Relaxed structures from a DFT study of C on Hf's site in HfZrO4 (P-1)

They can include metastable forms and reference structures, such as a clean host or a free molecule. Learned potentials proposed many of the starting structures, and made any amorphous part.

A periodic cell (CHf11O48Zr12), relaxed in r2SCAN:
72
Lattice="-6.0065 5.1987 -5.2178 -6.0416 -5.2094 -5.2139 -3.3502 0.0228 10.493" pbc="T T T"
O -8.592 -0.834 -7.109
Zr -10.34 0.232 -6.677
Hf -7.393 -2.384 -6.264
Hf -7.355 2.812 -6.269
O -9.069 1.741 -6.02
O -6.448 -4.021 -5.29
O -10.989 -1.25 -5.317
O -6.258 1.326 -5.082
O -11.357 1.297 -5.013
O -8.2 -1.704 -4.451
O -8.082 3.514 -4.422
Hf -9.87 -2.811 -4.145
Hf -9.754 2.394 -4.118
Zr -6.871 -0.293 -3.703
Zr -12.085 -0.193 -3.636
O -8.606 0.895 -3.378
O -10.531 -1.34 -2.714
O -5.301 3.894 -2.726
O -5.427 -1.245 -2.565
O -5.821 1.411 -2.487
O -10.93 1.377 -2.446
O -5.925 -3.971 -2.329
O -7.765 -1.008 -1.825
O -2.5 -0.856 -1.81
O -7.692 4.275 -1.816
O -12.806 -0.837 -1.713
Zr -9.338 0.201 -1.505
Zr -4.289 0.181 -1.511
Zr -14.613 0.197 -1.442
Hf -6.424 -2.382 -1.086
Hf -6.482 2.842 -1.091
O -3.131 1.796 -0.845
O -8.139 -3.533 -0.696
O -8.181 1.732 -0.741
O -10.03 -1.289 -0.083
O -4.876 -1.272 -0.041
O -5.422 1.282 0.141
O -10.495 1.272 0.164
O -7.239 -1.676 0.802
O -7.272 3.546 0.833
O -12.351 -1.719 0.862
Hf -8.923 -2.807 1.098
Hf -8.921 2.376 1.146
Zr -6.035 -0.204 1.542
Zr -0.843 -0.109 1.505
Zr -11.072 -0.289 1.565
O -12.9 1.077 1.715
O -2.625 0.943 1.829
O -7.759 0.892 1.855
O -7.71 -4.16 2.03
O -9.57 -1.366 2.519
O -4.421 -1.336 2.528
O -9.545 3.883 2.567
O -10.142 -3.852 2.675
O -10.075 1.367 2.78
O -4.947 1.367 2.754
O -6.758 -0.931 3.511
Zr -3.323 0.27 3.717
Zr -8.503 0.241 3.803
Hf -5.449 -2.336 4.065
Hf -5.592 2.837 4.164
O -7.286 1.757 4.464
O -7.18 -3.526 4.784
O -9.296 -1.149 5.08
O -4.101 -1.252 5.174
O -9.081 3.924 5.183
O -4.474 1.305 5.343
C -6.866 -3.221 6.027
O -6.338 -2.065 6.164
Hf -8.06 2.424 6.376
Zr -5.137 -0.124 6.824
O -6.916 0.8 6.983

A periodic cell (CHf11O48Zr12, charge +2), relaxed in r2SCAN:
72
Lattice="-6.0065 5.1987 -5.2178 -6.0416 -5.2094 -5.2139 -3.3502 0.0228 10.493" pbc="T T T"
O -8.576 -0.83 -7.075
Zr -10.262 0.201 -6.68
Hf -7.361 2.801 -6.306
Hf -7.321 -2.371 -6.231
O -9.078 1.735 -6.027
O -6.441 -4.022 -5.278
O -10.955 -1.226 -5.31
O -6.287 1.353 -5.077
O -11.392 1.308 -5.047
O -8.208 -1.674 -4.444
O -8.129 3.525 -4.449
Hf -9.888 -2.768 -4.092
Hf -9.805 2.414 -4.15
Zr -6.975 -0.223 -3.758
Zr -12.085 -0.185 -3.619
O -8.643 0.887 -3.439
O -5.521 -2.392 -2.777
O -10.489 -1.312 -2.677
O -5.33 3.926 -2.729
O -5.783 1.344 -2.466
O -10.905 1.39 -2.461
O -5.905 -3.791 -2.442
O -2.521 -0.857 -1.811
O -7.526 -0.82 -1.796
O -7.638 4.371 -1.813
O -12.798 -0.84 -1.711
Zr -9.323 0.225 -1.485
Zr -14.602 0.188 -1.439
Zr -4.176 0.319 -1.439
Hf -6.478 2.868 -1.083
Hf -6.533 -2.393 -0.935
O -8.188 1.789 -0.785
O -3.094 1.819 -0.817
O -8.191 -3.507 -0.677
O -9.996 -1.279 -0.07
O -4.926 -1.218 -0.141
O -10.473 1.264 0.144
O -5.397 1.346 0.163
O -7.253 3.556 0.818
O -12.336 -1.729 0.893
O -7.267 -1.671 0.882
Hf -8.921 2.401 1.129
Hf -8.969 -2.819 1.156
Zr -0.921 -0.16 1.438
Zr -6.051 -0.157 1.541
Zr -11.052 -0.275 1.562
O -12.887 1.049 1.705
O -2.645 0.955 1.815
O -7.763 0.918 1.851
O -7.713 -4.166 2.03
O -4.436 -1.314 2.489
O -9.573 -1.368 2.563
O -9.559 3.886 2.551
O -10.152 -3.858 2.695
O -10.077 1.365 2.772
O -4.953 1.392 2.768
O -6.744 -0.89 3.525
Zr -3.349 0.265 3.712
Zr -8.487 0.259 3.807
Hf -5.462 -2.327 4.05
Hf -5.588 2.844 4.19
O -7.294 1.774 4.488
O -7.182 -3.524 4.783
O -4.1 -1.25 5.149
O -9.277 -1.113 5.128
O -9.109 3.912 5.17
O -4.496 1.302 5.361
C -6.863 -3.233 6.027
O -6.313 -2.084 6.165
Hf -8.055 2.43 6.371
Zr -5.145 -0.138 6.808
O -6.961 0.748 7.004

A periodic cell (CHf11O48Zr12, charge +4), relaxed in r2SCAN:
72
Lattice="-6.0065 5.1987 -5.2178 -6.0416 -5.2094 -5.2139 -3.3502 0.0228 10.493" pbc="T T T"
O -8.654 -0.814 -7.154
Zr -10.395 0.236 -6.69
Hf -7.541 -2.286 -6.448
Hf -7.403 2.769 -6.248
O -9.092 1.688 -5.987
O -10.934 -1.302 -5.303
O -6.231 1.238 -5.13
O -11.406 1.25 -5.046
O -8.071 -1.783 -4.514
O -8.116 3.356 -4.363
Hf -9.829 -2.843 -4.103
Hf -9.859 2.38 -4.111
Zr -12.032 -0.269 -3.698
Zr -7.019 -0.193 -3.716
Zr -6.979 4.865 -3.521
O -8.694 0.795 -3.431
O -4.75 -1.857 -2.784
O -10.434 -1.391 -2.692
O -5.347 3.735 -2.671
O -5.807 1.203 -2.491
O -10.977 1.348 -2.44
O -6.063 -4.089 -2.33
O -7.472 -0.949 -1.87
O -2.451 -0.869 -1.775
O -7.75 4.171 -1.755
O -12.703 -0.806 -1.728
Zr -14.505 0.013 -1.631
Zr -9.373 0.174 -1.494
Zr -4.206 0.178 -1.478
Hf -6.528 -2.535 -1.031
Hf -6.451 2.721 -1.041
O -8.277 -3.475 -0.754
O -8.184 1.648 -0.771
O -3.047 1.712 -0.825
O -10.017 -1.263 -0.067
O -4.924 -1.317 -0.126
O -10.579 1.287 0.098
O -5.338 1.258 0.139
O -12.407 -1.638 0.838
O -7.219 3.424 0.833
O -7.226 -1.786 0.855
Hf -8.947 2.372 1.076
Hf -8.942 -2.817 1.156
Zr -11.134 -0.184 1.506
Zr -6.032 -0.239 1.512
O -7.785 -4.383 1.784
O -2.637 0.849 1.815
O -7.771 0.866 1.792
O -13.012 1.42 1.93
O -4.494 -1.376 2.532
O -9.655 -1.322 2.497
O -9.537 3.837 2.515
O -10.092 1.386 2.728
O -4.948 1.34 2.763
O -10.1 -3.871 2.857
O -6.754 -0.847 3.505
Zr -3.41 0.21 3.749
Zr -8.426 0.315 3.668
Hf -5.588 -2.376 4.124
Hf -5.533 2.813 4.176
O -7.761 -3.201 4.287
O -7.314 1.845 4.428
O -9.104 -1.26 5.061
O -8.758 -2.746 5.18
O -4.163 -1.283 5.157
O -9.223 4.137 5.208
O -4.514 1.316 5.412
O -6.42 -1.853 6.211
Hf -8.02 2.388 6.365
Zr -5.129 -0.138 6.822
C -7.217 -2.502 7.039
O -6.857 0.888 7.058

A periodic cell (CHf11O48Zr12, charge -2), relaxed in r2SCAN:
72
Lattice="-6.0065 5.1987 -5.2178 -6.0416 -5.2094 -5.2139 -3.3502 0.0228 10.493" pbc="T T T"
O -8.582 -0.846 -7.09
Zr -10.314 0.259 -6.702
Hf -7.368 -2.394 -6.276
Hf -7.321 2.835 -6.272
O -9.048 1.753 -5.999
O -6.503 -4.021 -5.277
O -10.973 -1.245 -5.326
O -6.248 1.348 -5.072
O -11.347 1.301 -5.022
O -8.18 -1.723 -4.428
O -8.064 3.508 -4.405
Hf -9.856 -2.821 -4.138
Hf -9.76 2.406 -4.096
Zr -6.877 -0.279 -3.696
Zr -12.079 -0.22 -3.665
O -8.596 0.893 -3.392
O -10.496 -1.366 -2.72
O -5.286 3.907 -2.73
O -5.457 -1.192 -2.508
O -10.922 1.344 -2.469
O -5.814 1.433 -2.493
O -5.95 -3.974 -2.304
O -7.771 -0.998 -1.812
O -12.796 -0.9 -1.777
O -2.499 -0.846 -1.777
O -7.68 4.289 -1.794
Zr -9.348 0.204 -1.512
Zr -4.28 0.197 -1.505
Hf -6.446 -2.387 -1.075
Hf -6.477 2.844 -1.094
O -8.209 -3.481 -0.777
O -8.165 1.725 -0.77
O -3.133 1.82 -0.847
O -10.037 -1.304 -0.096
O -4.87 -1.278 -0.027
O -10.452 1.233 0.14
O -5.406 1.267 0.141
O -12.356 -1.687 0.846
O -7.23 -1.732 0.835
O -7.225 3.463 0.823
Hf -8.955 -2.834 1.086
Hf -8.934 2.388 1.13
Zr -0.833 -0.098 1.496
Zr -11.086 -0.248 1.568
Zr -6.03 -0.228 1.566
O -7.814 -4.357 1.775
O -7.758 0.875 1.83
O -2.654 0.895 1.799
O -12.757 1.136 1.836
O -9.563 -1.358 2.509
O -4.449 -1.367 2.545
O -9.553 3.851 2.558
O -10.122 -3.833 2.681
O -4.955 1.357 2.748
O -10.044 1.366 2.791
O -6.73 -0.858 3.541
Zr -3.36 0.222 3.724
Zr -8.525 -4.911 3.774
Zr -8.485 0.248 3.79
Hf -5.597 -2.455 4.147
Hf -5.581 2.835 4.15
O -7.228 -3.525 4.278
O -7.284 1.767 4.474
O -9.325 -1.105 5.072
O -4.052 -1.266 5.166
O -9.064 3.951 5.176
O -4.504 1.275 5.346
O -6.153 -2.084 6.247
Hf -8.042 2.435 6.379
C -7.204 -2.894 6.583
Zr -5.124 -0.201 6.814
O -6.9 0.818 7.002

A periodic cell (CHf11O48Zr12, charge -1, atomic moments summing to 0.7 μB), relaxed in r2SCAN:
72
Lattice="-6.0065 5.1987 -5.2178 -6.0416 -5.2094 -5.2139 -3.3502 0.0228 10.493" pbc="T T T"
O -8.59 -0.847 -7.102
Zr -10.313 0.271 -6.727
Hf -7.389 -2.385 -6.285
Hf -7.34 2.821 -6.276
O -9.052 1.745 -6.005
O -6.469 -4.021 -5.286
O -10.977 -1.238 -5.333
O -6.256 1.328 -5.078
O -11.348 1.308 -5.019
O -8.194 -1.709 -4.451
O -8.077 3.519 -4.422
Hf -9.867 -2.807 -4.148
Hf -9.754 2.399 -4.106
Zr -6.872 -0.298 -3.704
Zr -12.072 -0.191 -3.647
O -8.601 0.9 -3.375
O -10.523 -1.342 -2.723
O -5.302 3.896 -2.737
O -5.436 -1.234 -2.555
O -5.821 1.418 -2.486
O -10.929 1.362 -2.435
O -5.943 -3.962 -2.329
O -7.772 -1.014 -1.829
O -2.507 -0.863 -1.803
O -7.69 4.276 -1.819
O -12.807 -0.863 -1.741
Zr -9.335 0.207 -1.498
Zr -4.292 0.188 -1.512
Hf -6.437 -2.383 -1.081
Hf -6.471 2.856 -1.092
O -3.13 1.797 -0.846
O -8.156 -3.536 -0.699
O -8.153 1.722 -0.743
O -10.043 -1.3 -0.096
O -4.879 -1.272 -0.039
O -5.413 1.279 0.142
O -10.448 1.259 0.162
O -7.253 -1.677 0.8
O -7.259 3.548 0.823
O -12.353 -1.723 0.852
Hf -8.951 -2.818 1.104
Hf -8.913 2.383 1.143
Zr -11.108 -0.252 1.55
Zr -0.843 -0.103 1.503
Zr -6.034 -0.221 1.552
O -2.635 0.935 1.822
O -12.825 1.063 1.764
O -7.742 0.9 1.857
O -7.704 -4.16 2.012
O -9.577 -1.359 2.51
O -4.435 -1.349 2.533
O -9.545 3.887 2.562
O -10.134 -3.854 2.679
O -10.05 1.373 2.787
O -4.947 1.365 2.754
O -6.76 -0.932 3.509
Zr -3.337 0.251 3.718
Zr -8.571 -4.952 3.794
Zr -8.5 0.234 3.794
Hf -5.493 -2.377 4.13
Hf -5.595 2.832 4.158
O -7.285 1.747 4.468
O -7.164 -3.557 4.78
O -9.307 -1.143 5.072
O -4.059 -1.268 5.154
O -9.077 3.934 5.171
O -4.488 1.278 5.349
C -7.098 -3.129 6.116
O -6.263 -2.044 6.147
Hf -8.054 2.423 6.375
Zr -5.17 -0.2 6.804
O -6.911 0.818 7.002

A periodic cell (CHf11O48Zr12, charge +1, atomic moments summing to 0.9 μB), relaxed in r2SCAN:
72
Lattice="-6.0065 5.1987 -5.2178 -6.0416 -5.2094 -5.2139 -3.3502 0.0228 10.493" pbc="T T T"
O -8.579 -0.841 -7.106
Zr -10.319 0.209 -6.672
Hf -7.375 -2.389 -6.265
Hf -7.365 2.82 -6.283
O -9.067 1.732 -6.015
O -6.438 -4.017 -5.286
O -10.984 -1.256 -5.308
O -6.263 1.345 -5.102
O -11.355 1.287 -5.003
O -8.207 -1.69 -4.459
O -8.084 3.522 -4.429
Hf -9.874 -2.805 -4.128
Hf -9.759 2.417 -4.126
Zr -6.942 -0.224 -3.805
Zr -12.085 -0.207 -3.625
O -8.628 0.895 -3.384
O -10.494 -1.331 -2.695
O -5.3 3.887 -2.722
O -5.547 -1.239 -2.56
O -5.822 1.403 -2.492
O -10.922 1.381 -2.443
O -5.896 -3.965 -2.326
O -7.647 -0.969 -1.803
O -2.545 -0.873 -1.825
O -7.689 4.288 -1.811
O -12.793 -0.843 -1.711
Zr -9.356 0.232 -1.49
Zr -4.266 0.244 -1.482
Zr -14.605 0.189 -1.441
Hf -6.485 2.849 -1.093
Hf -6.434 -2.475 -1.016
O -8.184 1.736 -0.755
O -3.118 1.798 -0.836
O -8.16 -3.525 -0.701
O -9.997 -1.284 -0.086
O -4.883 -1.27 -0.071
O -5.415 1.29 0.139
O -10.493 1.267 0.152
O -7.227 -1.711 0.833
O -7.267 3.536 0.836
O -12.333 -1.732 0.866
Hf -8.931 -2.817 1.117
Hf -8.924 2.385 1.143
Zr -6.044 -0.201 1.536
Zr -0.844 -0.107 1.507
Zr -11.062 -0.291 1.566
O -12.894 1.055 1.702
O -7.767 0.885 1.838
O -2.621 0.951 1.828
O -7.716 -4.182 2.02
O -9.564 -1.375 2.53
O -4.427 -1.328 2.519
O -9.563 3.886 2.568
O -10.15 -3.862 2.682
O -4.95 1.371 2.748
O -10.075 1.37 2.771
O -6.756 -0.918 3.511
Zr -3.334 0.26 3.708
Zr -8.491 0.253 3.786
Hf -5.459 -2.329 4.061
Hf -5.583 2.831 4.169
O -7.285 1.762 4.461
O -7.175 -3.538 4.773
O -9.288 -1.137 5.087
O -4.111 -1.258 5.175
O -9.085 3.925 5.181
O -4.476 1.3 5.344
C -6.868 -3.239 6.017
O -6.362 -2.073 6.164
Hf -8.052 2.432 6.371
Zr -5.145 -0.127 6.818
O -6.942 0.781 6.989

A periodic cell (CHf11O48Zr12, charge +3, atomic moments summing to 0.9 μB), relaxed in r2SCAN:
72
Lattice="-6.0065 5.1987 -5.2178 -6.0416 -5.2094 -5.2139 -3.3502 0.0228 10.493" pbc="T T T"
O -8.545 -0.843 -7.037
Zr -10.21 0.134 -6.67
Hf -7.374 2.793 -6.338
Hf -7.288 -2.388 -6.194
O -9.104 1.739 -6.061
O -10.933 -1.24 -5.299
O -6.418 -4.034 -5.25
O -11.42 1.301 -5.092
O -6.291 1.375 -5.102
O -8.154 3.505 -4.473
O -8.167 -1.689 -4.403
Hf -9.847 2.418 -4.179
Hf -9.862 -2.762 -4.075
Zr -7.005 -0.133 -3.789
Zr -12.088 -0.188 -3.621
O -8.684 0.898 -3.464
O -5.486 -2.468 -2.849
O -10.482 -1.308 -2.67
O -5.322 3.962 -2.737
O -5.975 -3.685 -2.467
O -10.917 1.392 -2.477
O -5.79 1.368 -2.479
O -2.541 -0.857 -1.817
O -7.496 -0.818 -1.829
O -7.628 4.371 -1.821
O -12.799 -0.853 -1.719
Zr -9.335 0.226 -1.494
Zr -14.598 0.172 -1.435
Zr -4.167 0.355 -1.439
Hf -6.481 2.867 -1.075
Hf -6.596 -2.343 -0.852
O -8.181 1.777 -0.792
O -3.071 1.828 -0.798
O -8.204 -3.505 -0.656
O -4.942 -1.216 -0.169
O -9.982 -1.279 -0.063
O -10.47 1.256 0.132
O -5.383 1.353 0.168
O -7.256 3.559 0.806
O -12.328 -1.718 0.899
O -7.277 -1.664 0.913
Hf -8.921 2.402 1.121
Hf -8.992 -2.834 1.186
Zr -0.957 -0.224 1.409
Zr -11.029 -0.276 1.563
Zr -6.042 -0.125 1.56
O -12.902 1.026 1.707
O -2.614 0.959 1.832
O -7.757 0.929 1.861
O -7.714 -4.171 2.034
O -4.439 -1.311 2.475
O -9.57 3.879 2.543
O -9.566 -1.375 2.586
O -10.153 -3.867 2.716
O -10.082 1.356 2.758
O -4.937 1.393 2.774
O -6.741 -0.881 3.536
Zr -3.346 0.257 3.719
Zr -8.48 0.26 3.813
Hf -5.467 -2.326 4.043
Hf -5.58 2.846 4.194
O -7.284 1.773 4.495
O -7.167 -3.545 4.779
O -4.103 -1.256 5.143
O -9.255 -1.101 5.172
O -9.125 3.897 5.158
O -4.497 1.298 5.374
C -6.855 -3.257 6.023
O -6.317 -2.105 6.177
Hf -8.042 2.443 6.359
Zr -5.153 -0.141 6.808
O -6.962 0.763 7.011

A periodic cell (CHf11O48Zr12, charge +4), relaxed in r2SCAN:
72
Lattice="-6.0065 5.1987 -5.2178 -6.0416 -5.2094 -5.2139 -3.3502 0.0228 10.493" pbc="T T T"
O -8.613 -0.856 -7.123
Zr -10.381 0.243 -6.671
Hf -7.488 -2.267 -6.327
Hf -7.392 2.799 -6.315
O -9.061 1.672 -6.016
O -10.933 -1.268 -5.292
O -6.236 1.27 -5.13
O -11.381 1.301 -5.014
O -5.639 -4.098 -4.827
O -8.125 -1.642 -4.497
O -8.173 3.57 -4.508
Hf -9.812 2.428 -4.163
Hf -9.814 -2.802 -4.07
Zr -12.017 -0.219 -3.664
Zr -7.003 -0.101 -3.69
O -8.625 0.989 -3.343
O -5.309 -1.293 -2.935
O -10.423 -1.346 -2.667
O -5.334 3.849 -2.695
O -10.916 1.352 -2.459
O -5.793 1.356 -2.466
O -5.986 -3.992 -2.264
O -2.598 -1.007 -1.997
O -12.731 -0.88 -1.755
O -7.576 -0.884 -1.814
O -7.736 4.218 -1.806
Zr -14.472 0.049 -1.525
Zr -9.325 0.221 -1.457
Zr -4.216 0.245 -1.508
Hf -6.52 -2.462 -1.045
Hf -11.542 -2.367 -1.002
Hf -6.458 2.812 -1.038
O -2.941 1.665 -0.751
O -8.197 -3.495 -0.655
O -8.151 1.711 -0.703
O -4.932 -1.269 -0.2
O -9.973 -1.233 -0.01
O -10.509 1.324 0.144
O -5.311 1.315 0.163
O -12.375 -1.613 0.832
O -7.263 3.562 0.81
O -7.205 -1.694 0.859
Hf -8.916 2.404 1.131
Hf -8.87 -2.758 1.207
Zr -11.068 -0.203 1.543
Zr -6.006 -0.184 1.521
Zr -0.917 -0.242 1.626
O -13.043 1.039 1.659
O -7.706 0.941 1.877
O -2.56 0.98 1.907
O -7.705 -4.235 1.966
O -4.439 -1.328 2.493
O -9.581 -1.309 2.624
O -9.52 3.905 2.551
O -10.057 1.394 2.742
O -4.907 1.358 2.8
O -10.064 -3.848 2.916
O -6.76 -0.938 3.533
Zr -8.388 0.325 3.745
Zr -3.349 0.264 3.77
Hf -5.457 -2.388 4.029
O -7.224 1.783 4.491
O -7.136 -3.504 4.721
O -4.282 -1.244 5.243
O -9.176 3.898 5.157
O -9.021 -1.26 5.256
O -4.435 1.384 5.448
C -7.709 -3.84 5.852
O -8.066 -1.648 6.312
Hf -8.033 2.452 6.352
Zr -5.056 0 6.89
O -6.826 0.946 7.07

A periodic cell (CHf23O96Zr24), relaxed in r2SCAN:
144
Lattice="4.2063 -10.4216 -5.2528 -4.2767 -10.3946 5.2606 -6.9153 -0.0147 -10.4522" pbc="T T T"
Zr -3.561 -10.582 -14.19
O -2.594 -9.215 -12.824
O -4.362 -11.35 -12.261
O -4.415 -6.187 -12.285
Zr -1.006 -10.195 -11.957
Hf -3.191 -12.816 -11.556
Hf -3.119 -7.621 -11.592
O -4.87 -8.709 -11.255
O -4.88 -13.914 -11.247
O -1.605 -11.689 -10.582
O -6.718 -6.509 -10.56
O -6.661 -1.353 -10.559
O -6.726 -11.706 -10.543
O -2.039 -9.149 -10.3
O -3.897 -6.947 -9.672
O -3.904 -12.189 -9.626
Hf -5.647 -13.243 -9.356
Hf -5.588 -8.043 -9.41
Hf -0.485 -8.04 -9.364
Hf -5.605 -2.83 -9.362
Zr -7.825 -15.922 -8.921
Zr -2.709 -15.791 -8.872
Zr -2.711 -10.655 -8.926
Zr -7.869 -10.634 -8.9
Zr -2.697 -5.455 -8.937
Zr -7.849 -5.431 -8.935
O -4.49 -14.849 -8.717
O -4.438 -9.554 -8.651
O 0.671 -9.572 -8.679
O -4.419 -4.328 -8.638
O -1.14 -11.819 -7.956
O -6.219 -6.558 -7.96
O -6.206 -1.367 -7.952
O -6.278 -11.744 -7.942
O -1.129 -6.588 -7.943
O -6.373 -16.885 -7.797
O -1.672 -14.317 -7.738
O -6.752 -14.226 -7.716
O -1.623 -9.081 -7.706
O -6.729 -9.044 -7.724
O -6.741 -3.864 -7.704
O 1.686 -11.323 -7.059
O -3.449 -16.502 -7.025
O -8.588 -11.283 -6.979
O -3.427 -11.293 -6.998
O -8.556 -6.159 -6.965
O -3.441 -6.098 -7.013
Zr -5.241 -15.467 -6.747
Zr -5.148 -10.214 -6.743
Zr -0.033 -10.202 -6.739
Zr -5.135 -4.956 -6.74
Hf -7.255 -7.561 -6.421
Hf -2.304 -18.035 -6.312
Hf -7.415 -12.807 -6.302
Hf -2.277 -12.828 -6.292
Hf -2.252 -7.608 -6.307
O -4.021 -19.105 -6.037
O -9.107 -13.9 -5.986
O -3.992 -13.894 -6.044
O -3.999 -8.658 -6.03
O 1.115 -8.679 -6.049
O -3.954 -3.455 -6.036
O -8.971 -8.765 -5.693
O -0.722 -16.917 -5.351
O -5.827 -16.919 -5.274
O -5.811 -11.723 -5.324
O -0.698 -11.704 -5.332
O -5.908 -6.476 -5.31
O -0.706 -6.489 -5.336
O -6.322 -14.362 -5.098
O -1.174 -14.353 -5.112
O -6.285 -9.164 -5.109
O -1.194 -9.145 -5.098
O -6.259 -3.923 -5.086
O -1.157 -3.926 -5.117
C -8.666 -8.459 -4.452
O -3.008 -1.728 -4.457
O -3.037 -17.381 -4.423
O -3.023 -12.171 -4.412
O 2.119 -12.152 -4.433
O -8.154 -12.123 -4.398
O 2.089 -6.97 -4.44
O -3.031 -6.94 -4.416
O -8.142 -7.299 -4.309
Hf -4.721 -13.284 -4.15
Hf 0.412 -13.233 -4.131
Hf -4.715 -8.043 -4.115
Hf 0.399 -8.04 -4.14
Hf -4.701 -2.813 -4.131
Zr -1.838 -15.869 -3.692
Zr -6.855 -10.717 -3.698
Zr -1.817 -10.653 -3.697
Zr -1.814 -5.431 -3.705
O -8.686 -9.359 -3.548
O -3.572 -14.768 -3.421
O 1.564 -14.757 -3.427
O 1.567 -9.55 -3.438
O -3.56 -9.543 -3.414
O -3.552 -4.324 -3.411
O -0.254 -16.987 -2.744
O -5.353 -11.791 -2.72
O -0.25 -11.788 -2.718
O -5.357 -6.582 -2.713
O -0.257 -6.573 -2.731
O -0.785 -19.472 -2.56
O -5.876 -14.263 -2.473
O -0.751 -14.274 -2.481
O -5.87 -9.078 -2.489
O -0.738 -9.072 -2.485
O -0.724 -3.846 -2.5
O -2.588 -16.517 -1.802
O -7.704 -11.257 -1.847
O -2.555 -11.302 -1.79
O -2.55 -6.104 -1.787
Zr -4.284 -15.405 -1.491
Zr 0.803 -15.408 -1.483
Zr -4.261 -10.191 -1.485
Zr 0.863 -10.206 -1.519
Zr -4.252 -5.003 -1.483
Zr 0.883 -4.997 -1.54
Hf -6.516 -12.782 -1.07
Hf -1.372 -12.807 -1.064
Hf -1.353 -7.604 -1.073
Hf -1.358 -2.399 -1.057
Hf -1.37 -18.024 -1.029
O -3.097 -13.878 -0.774
O -3.062 -3.483 -0.78
O -3.055 -8.714 -0.746
O 0.045 -16.79 -0.172
O -4.956 -11.681 -0.092
O -0.441 -19.667 -0.04
O -0.297 -14.29 0.144
O -5.406 -9.13 0.119
O -0.28 -9.135 0.131
O -0.253 -3.943 0.127
O -2.172 -12.085 0.819
O -2.124 -6.92 0.812
Hf -3.845 -13.241 1.116
Hf -3.84 -8.012 1.119
Zr -6.085 -10.615 1.542
O -2.666 -14.718 1.827
O -2.596 -9.396 1.982
O -4.475 -11.738 2.541
Zr -3.492 -10.229 3.743
